Relaxed structures: Im-3m V(100) on I4/mcm Ta2B(101)

10 cells of V(100) on 4 of Ta2B(101), with [001] along [010]; the film is strained by +1.3% and −3.2% in the plane and +1.1% along its normal. The learned potential PET-MAD placed the film on the substrate, for up to three pairs of terminations. DFT then relaxed up to 6 Å on each side of the interface, with the rest of the substrate held and the rest of the film rigid, and the same atoms of each slab alone.

The interface (B28Ta56V80), relaxed in r2SCAN+rVV10:
164
Lattice="-3.5038 4.5821 0 -11.9845 -9.1642 0 0 0 38.4" pbc="T T F"
Ta -14.603 -5.17 7.394
Ta -9.855 -5.17 7.394
Ta -8.611 -0.588 7.394
Ta -3.863 -0.588 7.394
B -10.033 -7.611 7.845
B -8.789 -3.029 7.845
B -4.041 -3.029 7.845
B -2.796 1.553 7.845
Ta -12.282 -7.032 7.887
Ta -11.037 -2.45 7.887
Ta -6.289 -2.45 7.887
Ta -5.045 2.133 7.887
Ta -12.218 -4.568 9.144
Ta -7.47 -4.568 9.144
Ta -6.225 0.014 9.144
Ta -1.477 0.014 9.144
B -11.022 -8.399 9.341
B -9.778 -3.817 9.341
B -5.03 -3.817 9.341
B -3.785 0.765 9.341
Ta -9.939 -6.295 9.81
Ta -8.695 -1.712 9.81
Ta -3.947 -1.712 9.81
Ta -2.702 2.87 9.81
Ta -12.347 -7.063 10.995
Ta -11.103 -2.481 10.995
Ta -6.355 -2.481 10.995
Ta -5.111 2.101 10.995
B -11.238 -4.946 11.44
B -6.49 -4.946 11.44
B -5.246 -0.363 11.44
B -0.498 -0.363 11.44
Ta -13.55 -4.277 11.616
Ta -8.802 -4.277 11.616
Ta -7.558 0.305 11.616
Ta -2.81 0.305 11.616
Ta -10.004 -6.438 12.871
Ta -8.759 -1.856 12.871
Ta -4.011 -1.856 12.871
Ta -2.767 2.726 12.871
B -12.378 -5.834 13.18
B -7.63 -5.834 13.18
B -6.385 -1.252 13.18
B -1.637 -1.252 13.18
Ta -12.417 -8.284 13.489
Ta -11.173 -3.701 13.489
Ta -6.425 -3.701 13.489
Ta -5.181 0.881 13.489
Ta -13.58 -4.317 14.74
Ta -8.839 -4.348 14.72
Ta -7.593 0.242 14.731
Ta -2.845 0.263 14.736
B -13.586 -6.749 14.979
B -12.36 -2.203 15.045
B -2.877 -2.185 15.019
B -7.678 -2.239 15.131
Ta -10.011 -1.583 15.345
Ta -5.256 -1.594 15.346
Ta -11.23 -6.177 15.366
Ta -3.998 2.978 15.35
Ta -12.539 -8.333 16.546
Ta -11.227 -3.753 16.622
Ta -6.453 -3.756 16.596
Ta -5.282 0.831 16.552
B -8.787 -3.091 16.771
B -4.129 -3.136 16.911
B -13.694 -3.216 16.982
B -2.993 1.367 17.016
Ta -13.654 -5.647 17.177
Ta -8.918 -5.579 17.216
Ta -7.638 -0.982 17.23
Ta -2.882 -1.045 17.184
Ta -10.067 -1.691 18.444
Ta -11.349 -6.254 18.513
Ta -5.277 -1.588 18.518
B -4.039 0.551 18.538
Ta -4.065 2.983 18.534
B -14.811 -4.102 18.554
B -8.874 0.466 18.791
B -10.164 -4.176 18.894
Ta -7.742 -3.419 18.987
Ta -12.558 -3.503 19.077
Ta -1.764 1.089 19.052
Ta -6.467 1.157 19.055
V -9.086 -5.758 20.17
V -7.644 -0.97 20.189
V -13.865 -5.749 20.269
V -3 -1.009 20.266
V -11.751 -8.02 20.619
V -4.287 1.331 20.639
V -5.18 -3.011 20.75
V -9.485 -2.896 20.773
V -11.312 -4.76 20.939
V -6.951 -4.97 20.961
V -4.995 -0.716 21.84
V -4.18 3.535 21.805
V -2.352 1.176 21.941
V -13.534 -3.843 22.017
V -6.564 1.598 22.014
V -7.164 -2.701 22.168
V -11.277 -2.377 22.29
V -12.079 -6.315 22.352
V -9.387 -4.632 22.442
V -8.745 -0.371 22.355
V -2.764 -0.877 23.448
V -12.354 -8.286 23.523
V -4.54 1.431 23.463
V -14.156 -5.963 23.572
V -5.068 -2.681 23.612
V -6.785 -0.476 23.644
V -9.177 -2.416 23.746
V -9.877 -6.543 23.776
V -7.403 -4.665 23.79
V -11.665 -4.23 23.765
V -4.19 3.455 25.042
V -13.774 -3.914 25.139
V -4.79 -0.635 25.101
V -2.458 1.162 25.05
V -6.55 1.676 25.083
V -12.049 -6.216 25.18
V -9.559 -4.38 25.226
V -7.156 -2.508 25.183
V -11.331 -2.098 25.215
V -8.901 -0.22 25.176
V -12.327 -8.224 26.633
V -9.93 -6.391 26.633
V -14.079 -5.933 26.633
V -7.533 -4.559 26.633
V -11.682 -4.1 26.633
V -5.136 -2.726 26.633
V -9.285 -2.268 26.633
V -2.739 -0.893 26.633
V -6.888 -0.435 26.633
V -4.491 1.398 26.633
V -12.006 -6.163 28.169
V -9.609 -4.33 28.169
V -13.757 -3.872 28.169
V -7.212 -2.497 28.169
V -11.361 -2.039 28.169
V -4.815 -0.664 28.169
V -8.964 -0.206 28.169
V -2.418 1.169 28.169
V -6.567 1.627 28.169
V -4.17 3.459 28.169
V -12.33 -8.228 29.679
V -9.933 -6.395 29.679
V -14.081 -5.937 29.679
V -7.536 -4.563 29.679
V -11.685 -4.104 29.679
V -5.139 -2.73 29.679
V -9.288 -2.272 29.679
V -2.742 -0.897 29.679
V -6.891 -0.439 29.679
V -4.494 1.394 29.679
V -12.011 -6.169 31.041
V -9.614 -4.336 31.041
V -13.763 -3.877 31.041
V -7.218 -2.503 31.041
V -11.366 -2.045 31.041
V -4.821 -0.67 31.041
V -8.969 -0.212 31.041
V -2.424 1.163 31.041
V -6.572 1.621 31.041
V -4.176 3.454 31.041

The strained slab of Im-3m V(100) alone (V80), relaxed in r2SCAN+rVV10:
80
Lattice="-3.5038 4.5821 0 -11.9845 -9.1642 0 0 0 24" pbc="T T F"
V -12.316 -8.312 6.893
V -9.919 -6.479 6.893
V -14.068 -6.021 6.893
V -7.522 -4.646 6.893
V -11.671 -4.188 6.893
V -5.125 -2.813 6.893
V -9.274 -2.355 6.893
V -2.728 -0.98 6.893
V -6.877 -0.522 6.893
V -4.48 1.311 6.893
V -11.992 -6.248 8.215
V -9.595 -4.415 8.215
V -13.743 -3.957 8.215
V -7.198 -2.582 8.215
V -11.347 -2.124 8.215
V -4.801 -0.749 8.215
V -8.95 -0.291 8.215
V -2.404 1.083 8.215
V -6.553 1.542 8.215
V -4.156 3.374 8.215
V -12.312 -8.309 9.71
V -9.916 -6.476 9.71
V -14.064 -6.018 9.71
V -7.519 -4.643 9.71
V -11.668 -4.185 9.71
V -5.122 -2.81 9.71
V -9.271 -2.352 9.71
V -2.725 -0.978 9.71
V -6.874 -0.519 9.71
V -4.477 1.314 9.71
V -11.989 -6.246 11.257
V -9.592 -4.413 11.257
V -13.741 -3.955 11.257
V -7.195 -2.58 11.257
V -11.344 -2.122 11.257
V -4.798 -0.747 11.257
V -8.947 -0.289 11.257
V -2.401 1.085 11.257
V -6.55 1.544 11.257
V -4.153 3.377 11.257
V -12.311 -8.307 12.731
V -9.914 -6.475 12.731
V -14.062 -6.016 12.731
V -7.517 -4.642 12.731
V -11.666 -4.184 12.731
V -5.12 -2.809 12.731
V -9.269 -2.351 12.731
V -2.723 -0.976 12.731
V -6.872 -0.518 12.731
V -4.475 1.315 12.731
V -11.989 -6.246 14.266
V -9.592 -4.413 14.266
V -13.741 -3.955 14.266
V -7.196 -2.58 14.266
V -11.344 -2.122 14.266
V -4.799 -0.748 14.266
V -8.947 -0.289 14.266
V -2.402 1.085 14.266
V -6.551 1.544 14.266
V -4.154 3.376 14.266
V -12.313 -8.311 15.776
V -9.916 -6.479 15.776
V -14.065 -6.02 15.776
V -7.52 -4.646 15.776
V -11.668 -4.188 15.776
V -5.123 -2.813 15.776
V -9.271 -2.355 15.776
V -2.726 -0.98 15.776
V -6.875 -0.522 15.776
V -4.478 1.311 15.776
V -11.995 -6.252 17.139
V -9.598 -4.419 17.139
V -13.747 -3.961 17.139
V -7.201 -2.586 17.139
V -11.35 -2.128 17.139
V -4.804 -0.753 17.139
V -8.953 -0.295 17.139
V -2.407 1.08 17.139
V -6.556 1.538 17.139
V -4.159 3.371 17.139
